Relaxed crystal structures

Nb5Si4 (Cmce), relaxed in r2SCAN:
{"group": "Cmce", "cell": {"a": 12.858, "b": 6.808, "c": 6.671}, "sites": [["Nb", "4a", 0, 0, 0], ["Nb", "16g", 0.1348, 0.1674, 0.6667], ["Si", "8f", 0, 0.3743, 0.8734], ["Si", "8d", 0.2067, 0, 0]]}

Nb5Si3 (I4/mcm), relaxed in LDA:
{"group": "I4/mcm", "cell": {"a": 6.512, "c": 11.732}, "sites": [["Nb", "4c", 0, 0, 0], ["Nb", "16l", 0.166, 0.666, 0.1493], ["Si", "4a", 0, 0, 0.25], ["Si", "8h", 0.3706, 0.8706, 0]]}
